Relaxed structures from a DFT study of the Σ5 (001) twist grain boundary in rock-salt TaC

They can include metastable forms and reference structures, such as a clean host or a free molecule. Learned potentials proposed many of the starting structures, and made any amorphous part.

One form of the boundary (60 C and 60 Ta atoms), relaxed in r2SCAN:
120
Lattice="7.0548 0 -0.0006 0 7.0548 0.0006 1.3736 -1.3736 27.9782" pbc="T T T"
Ta 3.175 2.474 1.032
C 2.47 0.352 1.094
C 5.291 1.763 1.096
C 1.057 3.174 1.096
C 3.878 4.591 1.128
C 6.703 6 1.119
Ta 0.364 1.06 1.171
Ta 5.991 3.878 1.159
Ta 1.75 5.281 1.155
Ta 4.591 6.713 1.151
Ta 2.502 0.413 3.326
Ta 5.252 1.797 3.339
C 3.176 2.472 3.328
Ta 1.1 3.144 3.335
Ta 3.852 4.538 3.3
C 0.353 1.057 3.366
C 5.999 3.888 3.376
C 1.76 5.294 3.371
Ta 6.7 6.003 3.375
C 4.589 6.708 3.371
Ta 0.43 1.084 5.47
Ta 5.921 3.862 5.481
Ta 1.794 5.221 5.472
Ta 4.555 6.778 5.476
C 2.494 0.377 5.583
C 5.267 1.791 5.576
C 1.083 3.156 5.585
C 3.856 4.569 5.58
C 6.702 6.002 5.779
Ta 3.176 2.479 6.065
Ta 6.692 6.018 7.924
C 3.161 2.489 8.21
C 1.728 -0.357 8.409
C 6.004 1.054 8.414
C 7.369 3.925 8.405
C 4.59 5.336 8.406
Ta 3.936 0.342 8.513
Ta 1.02 1.708 8.508
Ta 5.297 3.272 8.52
Ta 2.379 4.636 8.518
C 3.866 0.376 10.618
Ta 6.01 1.039 10.65
C 1.046 1.786 10.613
Ta 3.162 2.487 10.614
C 5.27 3.195 10.623
C 2.452 4.601 10.619
Ta 1.696 -0.361 10.689
Ta 7.357 3.942 10.654
Ta 4.626 5.344 10.663
C 6.685 6.018 10.661
Ta 3.871 0.378 12.838
Ta 1.036 1.778 12.831
Ta 5.273 3.206 12.818
Ta 2.439 4.592 12.834
C 1.749 -0.335 12.861
C 5.976 1.078 12.893
C 3.158 2.49 12.871
C 7.387 3.899 12.893
C 4.565 5.311 12.895
Ta 6.687 6.017 12.957
Ta 1.739 -0.333 15.022
C 3.861 0.372 15.084
Ta 5.987 1.091 15.144
C 1.039 1.785 15.085
C 5.268 3.193 15.108
Ta 7.39 3.905 15.148
C 2.45 4.605 15.085
Ta 4.555 5.305 15.14
C 6.677 6.019 15.117
Ta 3.153 2.478 15.16
C 1.741 -0.334 17.317
Ta 3.8 0.34 17.315
Ta 1.069 1.741 17.324
Ta 2.416 4.644 17.329
Ta 6.73 6.045 17.289
C 5.974 1.082 17.36
C 3.156 2.488 17.356
Ta 5.264 3.197 17.364
C 7.38 3.897 17.365
C 4.56 5.308 17.36
Ta 6.047 1.048 19.461
Ta 3.129 2.412 19.459
Ta 7.406 3.976 19.471
Ta 4.49 5.342 19.465
C 3.836 0.348 19.573
C 1.057 1.759 19.574
C 2.422 4.629 19.565
C 6.698 6.041 19.569
C 5.265 3.195 19.768
Ta 1.734 -0.334 20.054
Ta 5.25 3.205 21.913
C 1.724 -0.319 22.199
C 4.57 1.114 22.399
C 7.343 2.527 22.394
C 3.159 3.893 22.403
C 5.932 5.307 22.395
Ta 3.871 -1.094 22.502
Ta 6.632 0.462 22.507
Ta 2.505 1.821 22.497
Ta 7.996 4.6 22.509
C 3.837 -1.025 24.607
Ta 1.726 -0.32 24.603
C 6.666 0.39 24.608
C 2.427 1.796 24.602
Ta 7.326 2.54 24.644
Ta 3.174 3.887 24.639
C 8.073 4.627 24.612
Ta 4.574 1.145 24.678
C 5.25 3.212 24.651
Ta 5.924 5.271 24.653
Ta 3.835 -1.029 26.827
Ta 6.676 0.403 26.823
Ta 2.435 1.806 26.82
Ta 8.062 4.623 26.807
C 1.723 -0.316 26.86
C 4.548 1.093 26.85
C 7.369 2.51 26.882
Ta 5.251 3.209 26.946
C 3.135 3.92 26.883
C 5.956 5.331 26.884

One form of the boundary (65 C and 65 Ta atoms), relaxed in r2SCAN:
130
Lattice="7.0548 0 -0.0009 0 7.0548 0.0009 1.4797 0.1193 29.6569" pbc="T T T"
C 3.527 0 0
C 6.349 1.413 -0.004
C 2.111 2.824 0.005
Ta 0 3.527 0
Ta 2.823 4.935 0.031
C 0.702 5.646 0.004
Ta 5.637 6.355 0.005
C 1.411 0.707 2.223
C 4.24 2.119 2.211
Ta 2.116 2.819 2.233
C 7.054 3.523 2.213
Ta 4.946 4.232 2.21
C 2.821 4.941 2.237
C 5.645 6.355 2.221
Ta 3.523 0.016 2.258
Ta 6.349 1.408 2.257
Ta 0.701 5.643 2.25
Ta 1.466 0.673 4.426
C 6.35 1.411 4.438
Ta 7.062 3.582 4.424
Ta 2.842 4.929 4.356
Ta 5.581 6.285 4.425
Ta 4.206 2.173 4.452
C 2.104 2.827 4.483
C 4.943 4.218 4.51
C 0.706 5.658 4.465
C 3.545 7.066 4.491
Ta 6.382 1.342 6.487
Ta 3.588 0.146 6.636
Ta 0.684 5.702 6.605
C 4.252 2.123 6.681
Ta 2.031 2.819 6.669
C 7.053 3.5 6.652
C 5.598 6.31 6.735
C 1.458 0.718 6.786
Ta 5.115 4.12 6.801
C 2.279 4.877 7.914
C 5.276 3.968 9.132
Ta 1.686 0.559 9.22
C 3.899 1.074 9.225
C 1.084 2.56 9.225
C 2.506 5.338 9.237
C 6.767 6.78 9.231
Ta 3.27 3.185 9.345
Ta 7.371 4.55 9.348
Ta 4.759 6.145 9.335
Ta 5.988 1.857 9.459
C 1.789 0.417 11.448
Ta 2.497 5.371 11.385
Ta 3.872 1.07 11.515
C 6.026 1.826 11.514
Ta 1.125 2.528 11.524
C 3.205 3.235 11.483
Ta 5.292 3.968 11.511
C 7.438 4.649 11.481
C 4.624 6.062 11.473
Ta 6.763 6.761 11.516
Ta 1.794 0.415 13.723
C 3.915 1.121 13.735
Ta 6.024 1.836 13.674
C 1.09 2.532 13.735
Ta 3.208 3.242 13.695
C 5.324 3.944 13.729
Ta 7.451 4.64 13.7
C 2.5 5.356 13.693
Ta 4.615 6.053 13.696
C 6.734 6.768 13.73
C 1.797 0.41 15.927
C 3.207 3.234 15.928
C 7.441 4.646 15.922
C 4.616 6.056 15.922
Ta 6.737 6.763 15.934
Ta 3.915 1.125 15.961
C 6.031 1.821 15.964
Ta 1.08 2.537 15.957
Ta 5.323 3.935 15.962
Ta 2.507 5.342 15.983
Ta 1.768 0.417 18.141
Ta 3.239 3.209 18.146
Ta 7.406 4.65 18.133
C 2.505 5.352 18.144
Ta 4.659 6.107 18.142
C 3.907 1.116 18.184
C 1.093 2.529 18.176
C 5.326 3.943 18.174
C 6.742 6.76 18.209
Ta 6.034 1.807 18.272
Ta 2.543 5.321 20.198
Ta 3.771 1.032 20.322
Ta 1.16 2.628 20.309
Ta 5.261 3.993 20.312
C 1.764 0.398 20.426
C 6.025 1.84 20.42
C 7.446 4.618 20.432
C 4.631 6.103 20.433
Ta 6.844 6.618 20.437
C 3.255 3.21 20.525
C 6.252 2.301 21.743
C 2.933 0.868 22.922
Ta 3.416 3.058 22.857
C 7.073 6.46 22.871
C 1.478 3.678 23.005
Ta 6.5 4.359 22.988
C 4.279 5.054 22.976
Ta 4.942 7.032 23.021
Ta 7.847 1.476 23.052
Ta 2.149 5.836 23.17
C 3.588 2.96 25.147
C 4.986 0.112 25.166
Ta 2.949 0.893 25.232
C 7.825 1.52 25.192
Ta 1.468 3.596 25.233
C 6.427 4.35 25.174
Ta 4.325 5.005 25.205
C 2.181 5.767 25.219
Ta 7.065 6.505 25.231
Ta 5.688 2.249 25.301
C 2.886 0.823 27.436
Ta 7.83 1.535 27.407
C 5.71 2.237 27.42
Ta 3.585 2.946 27.447
C 1.477 3.655 27.444
Ta 6.415 4.359 27.424
C 4.291 5.059 27.446
Ta 2.182 5.77 27.4
C 7.12 6.47 27.434
Ta 5.008 7.162 27.399
Ta 5.708 2.242 29.626
Ta 2.893 0.822 29.652
C 6.42 4.354 29.652

One form of the boundary (130 C and 130 Ta atoms), relaxed in r2SCAN:
260
Lattice="7.0548 7.0548 -0.0058 -7.0548 7.0548 -0.0018 0.8797 3.1884 29.8446" pbc="T T T"
C -2.472 3.177 1.119
C 0.352 4.588 1.095
Ta -1.766 5.283 1.142
C -3.879 5.999 1.091
C 3.176 5.994 1.106
Ta -5.984 6.704 1.066
Ta 1.058 6.695 1.062
C -1.06 7.405 1.101
C 5.993 7.407 1.125
Ta -3.184 8.119 1.14
C -5.293 8.821 1.104
C 1.762 8.82 1.094
Ta -0.352 9.526 1.14
C -2.47 10.229 1.108
C 0.356 11.642 1.099
Ta -0.35 2.478 1.157
Ta 2.471 3.882 1.166
Ta 3.866 8.123 1.158
Ta 2.468 10.948 1.164
Ta -1.76 12.33 1.151
Ta 6.022 7.396 3.248
C 2.467 3.878 3.342
Ta 0.366 4.621 3.32
C -1.778 5.292 3.348
Ta -3.938 6.037 3.32
Ta 3.171 6.035 3.34
Ta -1.018 7.393 3.282
C -3.186 8.122 3.342
Ta 1.744 8.768 3.312
C -0.338 9.531 3.347
Ta -2.45 10.23 3.332
C 2.467 10.935 3.337
Ta 0.346 11.703 3.343
C -0.351 2.474 3.379
Ta -2.437 3.145 3.364
C -6.01 6.707 3.385
C 1.071 6.693 3.379
C 3.882 8.113 3.365
Ta -5.358 8.777 3.357
C -1.767 12.351 3.369
Ta 2.493 3.886 5.419
Ta -1.797 5.333 5.438
Ta -3.165 8.14 5.431
Ta -0.316 9.496 5.449
Ta 2.461 10.931 5.416
Ta -0.337 2.548 5.531
C -1.051 7.391 5.53
Ta 3.847 8.127 5.485
Ta -1.779 12.272 5.501
C 0.368 4.572 5.557
C -3.879 6.028 5.604
C 3.197 6.025 5.622
C -5.328 8.803 5.609
C 1.758 8.804 5.558
C 0.365 11.648 5.591
C -2.444 10.233 5.729
C 4.578 10.233 5.743
Ta 1.051 6.657 5.751
Ta 1.172 13.705 5.808
C 5.848 7.623 6.729
Ta -2.418 10.057 8.016
Ta 4.589 10.204 7.982
C 1.088 6.529 8.057
C 5.329 7.886 8.069
C 1.165 13.579 8.093
Ta 0.521 1.595 8.235
C -0.294 3.662 8.169
C 3.964 5.123 8.219
C -3.092 5.143 8.259
Ta -3.76 7.221 8.348
Ta 3.111 7.213 8.324
C -1.7 7.953 8.286
C -4.501 9.37 8.292
C 2.533 9.362 8.252
C -0.277 10.73 8.252
Ta -0.931 12.799 8.314
Ta 1.825 4.416 8.369
Ta -0.962 5.836 8.374
Ta 0.391 8.666 8.376
Ta 1.833 11.455 8.378
Ta 5.358 7.955 10.304
C 0.437 1.582 10.419
C 3.267 7.228 10.445
C 4.672 10.044 10.397
C -2.39 10.057 10.44
C -0.974 12.878 10.443
Ta -0.319 3.647 10.464
C 1.843 4.408 10.458
Ta -3.071 5.074 10.501
Ta 4.001 5.087 10.456
C -0.978 5.817 10.465
Ta 1.154 6.535 10.467
C -3.798 7.228 10.465
Ta -1.717 7.977 10.503
C 0.43 8.643 10.47
Ta -4.463 9.376 10.506
Ta 2.613 9.36 10.48
Ta -0.316 10.736 10.528
C 1.843 11.461 10.467
Ta 1.134 13.601 10.46
C 5.38 7.938 12.638
Ta 0.422 1.583 12.696
C -0.265 3.702 12.687
Ta 1.846 4.413 12.655
C -3.091 5.11 12.702
C 3.959 5.115 12.691
Ta -0.977 5.809 12.658
C 1.138 6.525 12.689
Ta -3.792 7.236 12.717
Ta 3.272 7.238 12.686
C -1.68 7.936 12.716
Ta 0.425 8.634 12.678
C -4.509 9.347 12.704
C 2.551 9.348 12.692
C -0.269 10.764 12.71
Ta 1.858 11.465 12.667
Ta -0.984 12.888 12.655
C 1.139 13.582 12.683
Ta 4.682 10.043 12.751
Ta -2.392 10.058 12.777
Ta -0.269 3.703 14.914
C 1.847 4.406 14.929
C -0.974 5.819 14.918
Ta 1.151 6.513 14.941
C -3.799 7.232 14.919
C 3.259 7.23 14.889
Ta -1.68 7.932 14.937
Ta 5.377 7.928 14.944
C 0.436 8.641 14.923
Ta 2.551 9.35 14.909
Ta -4.506 9.354 14.902
C 4.67 10.05 14.928
Ta -0.28 10.769 14.906
C 1.845 11.463 14.928
Ta -3.092 12.168 14.921
Ta 3.963 12.168 14.917
C -0.976 12.876 14.918
Ta 1.141 13.579 14.932
C 0.436 15.696 14.916
C -2.388 10.052 14.957
C 1.141 6.518 17.136
Ta -3.811 7.239 17.095
Ta 3.264 7.224 17.069
C 5.38 7.935 17.142
C 2.551 9.346 17.131
Ta 4.663 10.046 17.13
C 3.962 12.172 17.144
C -0.268 3.7 17.163
Ta 1.855 4.394 17.191
Ta -0.986 5.817 17.179
C -1.68 7.934 17.154
Ta 0.446 8.648 17.169
C -4.508 9.344 17.209
Ta -2.401 10.044 17.16
C -0.267 10.757 17.158
Ta 1.848 11.473 17.189
C -3.088 12.167 17.155
Ta -0.975 12.869 17.191
C 1.136 13.58 17.16
Ta 0.449 15.699 17.151
Ta 1.187 6.546 19.318
Ta 5.335 7.906 19.341
Ta 2.588 9.305 19.343
Ta 3.942 12.208 19.345
Ta -0.263 3.681 19.386
C 1.845 4.404 19.403
C -0.972 5.821 19.38
C -3.801 7.238 19.45
C 3.261 7.225 19.406
Ta -1.741 7.922 19.366
C 0.441 8.639 19.377
C -2.396 10.054 19.401
C 4.669 10.054 19.382
Ta -0.283 10.747 19.379
C 1.849 11.465 19.381
Ta -3.13 12.195 19.39
C -0.972 12.874 19.388
Ta 1.19 13.635 19.383
C 0.434 15.7 19.427
Ta -4.487 9.328 19.543
Ta 1.802 4.483 21.533
Ta -0.961 5.828 21.468
Ta 0.48 8.617 21.471
Ta -2.24 10.069 21.523
Ta 4.632 10.061 21.499
Ta 1.834 11.446 21.472
Ta -0.954 12.866 21.478
C 1.148 6.552 21.595
C -1.662 7.921 21.594
C 5.372 7.912 21.555
C 2.571 9.329 21.56
C 3.963 12.139 21.587
C -3.092 12.159 21.627
Ta 0.35 15.687 21.611
C 1.165 13.62 21.677
C -0.294 3.703 21.753
Ta 3.289 7.225 21.831
C -4.458 9.396 21.778
C -0.217 10.753 21.789
Ta -3.718 7.078 21.865
C -4.977 9.659 23.117
Ta -0.301 3.577 24.039
C -3.707 7.05 24.104
C 3.316 7.049 24.118
Ta -0.18 10.625 24.096
C 6.199 8.479 24.237
C -2.325 11.257 24.225
C 4.75 11.254 24.242
Ta 2.65 5.01 24.346
C 0.506 5.634 24.255
C -0.887 8.478 24.289
C 1.922 9.891 24.316
C 0.503 12.71 24.29
Ta 1.208 14.734 24.316
Ta -1.59 6.352 24.43
Ta 1.188 7.787 24.397
Ta 4.036 9.142 24.415
Ta -2.976 9.155 24.362
Ta 2.668 11.95 24.409
Ta -1.622 13.396 24.428
C 2.638 4.931 26.477
Ta 0.525 5.579 26.503
C -1.596 6.348 26.51
Ta 3.321 7.052 26.515
C 1.209 7.752 26.5
Ta -0.873 8.514 26.534
Ta 6.229 8.505 26.489
C -3.011 9.169 26.481
C 4.057 9.16 26.505
C -0.199 10.589 26.467
C 6.881 10.575 26.462
Ta -2.3 11.247 26.506
Ta 4.809 11.245 26.527
C 2.649 11.99 26.499
Ta 0.505 12.662 26.527
C -1.596 13.404 26.504
Ta 3.309 14.137 26.483
C 1.222 14.808 26.467
Ta -5.151 9.887 26.599
Ta 1.889 9.889 26.564
Ta 2.631 4.952 28.695
C 0.515 5.64 28.747
Ta -1.597 6.334 28.683
C 3.341 7.053 28.738
Ta 1.223 7.756 28.707
C 6.165 8.461 28.743
Ta -2.995 9.159 28.688
Ta 4.055 9.164 28.707
C -5.121 9.875 28.721
C 1.932 9.877 28.745
C -2.305 11.288 28.741
Ta 2.637 11.999 28.704
Ta -1.6 13.4 28.681
C 3.344 14.105 28.727
Ta 1.221 14.804 28.689
C -0.891 8.462 28.752
Ta -0.187 10.588 28.785
Ta 6.855 10.578 28.781
C 4.75 11.283 28.755
C 0.519 12.695 28.752

One form of the boundary (63 C and 63 Ta atoms), relaxed in r2SCAN:
126
Lattice="7.0548 0 0.001 0 7.0548 -0.0007 -3.5178 -0.7166 29.1312" pbc="T T T"
Ta 0 0 0
C 0.705 2.116 0.001
C 3.527 3.527 0
C 6.354 4.936 -0.001
Ta 4.236 5.632 0.004
C 2.122 6.349 0.02
Ta 1.411 4.225 0.069
C 0.003 -0.006 2.239
Ta 4.953 0.705 2.171
C 2.818 1.412 2.238
C 5.645 2.825 2.222
C 4.23 5.64 2.236
Ta 2.122 6.369 2.226
Ta 0.68 2.107 2.264
Ta 3.546 3.504 2.264
C 1.413 4.229 2.256
Ta 6.333 4.941 2.265
C 4.935 0.703 4.385
Ta 1.411 4.236 4.354
Ta -0.033 -0.005 4.474
Ta 2.854 1.403 4.484
C 0.702 2.119 4.469
Ta 5.642 2.789 4.498
C 3.521 3.52 4.468
C 6.352 4.936 4.47
Ta 4.23 5.67 4.485
C 2.12 6.338 4.471
Ta 0.458 1.875 6.645
Ta 3.762 3.278 6.647
C 2.599 1.575 6.713
C 5.81 3.039 6.717
Ta 6.114 5.183 6.655
C 4.065 5.418 6.71
Ta 2.365 6.585 6.674
C 0.219 6.887 6.708
C 2.813 -0.029 8.978
C 0.018 1.421 8.982
Ta 2.174 2.094 8.989
C 4.218 2.826 8.98
Ta -0.712 3.464 8.997
C 1.42 4.224 8.992
Ta 3.546 4.981 9.002
C 5.669 5.621 8.971
Ta 0.656 6.355 9.01
Ta 4.946 0.698 9.164
Ta 2.8 -0.025 11.229
C 4.945 0.696 11.206
Ta 0.034 1.426 11.235
C 2.124 2.106 11.213
Ta 4.219 2.838 11.233
C -0.703 3.518 11.216
Ta 1.419 4.223 11.22
C 3.537 4.931 11.219
Ta 5.668 5.609 11.206
C 0.71 6.344 11.22
Ta 4.95 0.69 13.382
C 1.42 4.223 13.45
C 2.826 -0.008 13.455
C 0.008 1.411 13.455
Ta 2.132 2.107 13.465
C 4.234 2.814 13.453
Ta -0.711 3.524 13.461
Ta 3.54 4.946 13.46
C -1.402 5.636 13.46
Ta 0.701 6.338 13.454
Ta 2.84 -0.003 15.678
C 4.943 0.7 15.671
Ta 0.001 1.389 15.672
C 2.121 2.113 15.682
Ta 4.252 2.812 15.671
C -0.693 3.521 15.679
Ta 1.409 4.229 15.666
C 3.533 4.925 15.677
Ta -1.409 5.646 15.75
C 0.716 6.343 15.677
C 2.832 -0.009 17.912
Ta -2.127 0.726 17.926
C 0.004 1.404 17.912
Ta 2.123 2.112 17.911
C 4.244 2.817 17.916
Ta -0.678 3.498 17.899
C 1.417 4.23 17.918
Ta 3.507 4.909 17.896
C -1.404 5.639 17.925
Ta 0.742 6.361 17.903
Ta -1.405 5.637 19.968
Ta 2.885 -0.019 20.122
Ta -0.005 1.354 20.129
C 2.122 2.111 20.139
Ta 4.253 2.871 20.135
Ta 1.367 4.242 20.143
C 3.524 4.915 20.149
C -2.128 0.715 20.161
C -0.677 3.51 20.152
C 0.728 6.364 20.153
C 3.322 -0.552 22.424
C -0.524 0.917 22.421
C -2.269 3.296 22.415
C 0.942 4.76 22.419
Ta 1.176 -0.249 22.458
Ta -2.573 1.152 22.476
Ta -0.221 3.057 22.485
Ta 3.083 4.46 22.486
Ta -0.688 0.665 24.646
Ta -2.101 3.546 24.634
Ta 0.688 4.932 24.648
C 1.421 -0.003 24.66
C -2.811 1.4 24.662
C 0.021 2.816 24.664
C 2.839 4.216 24.663
C -1.394 5.633 24.747
Ta 3.574 6.34 24.657
Ta 2.13 2.099 24.778
Ta 1.42 -0.034 26.906
C -0.689 0.695 26.896
Ta -2.792 1.395 26.867
C 2.128 2.106 26.875
Ta -0.005 2.831 26.868
C -2.104 3.511 26.909
Ta 2.861 4.229 26.868
C 0.724 4.923 26.894
C 3.539 6.342 26.893
Ta -1.412 5.63 26.961
C 1.419 -0.013 29.112
Ta -0.695 0.704 29.128
Ta 2.13 2.11 29.063
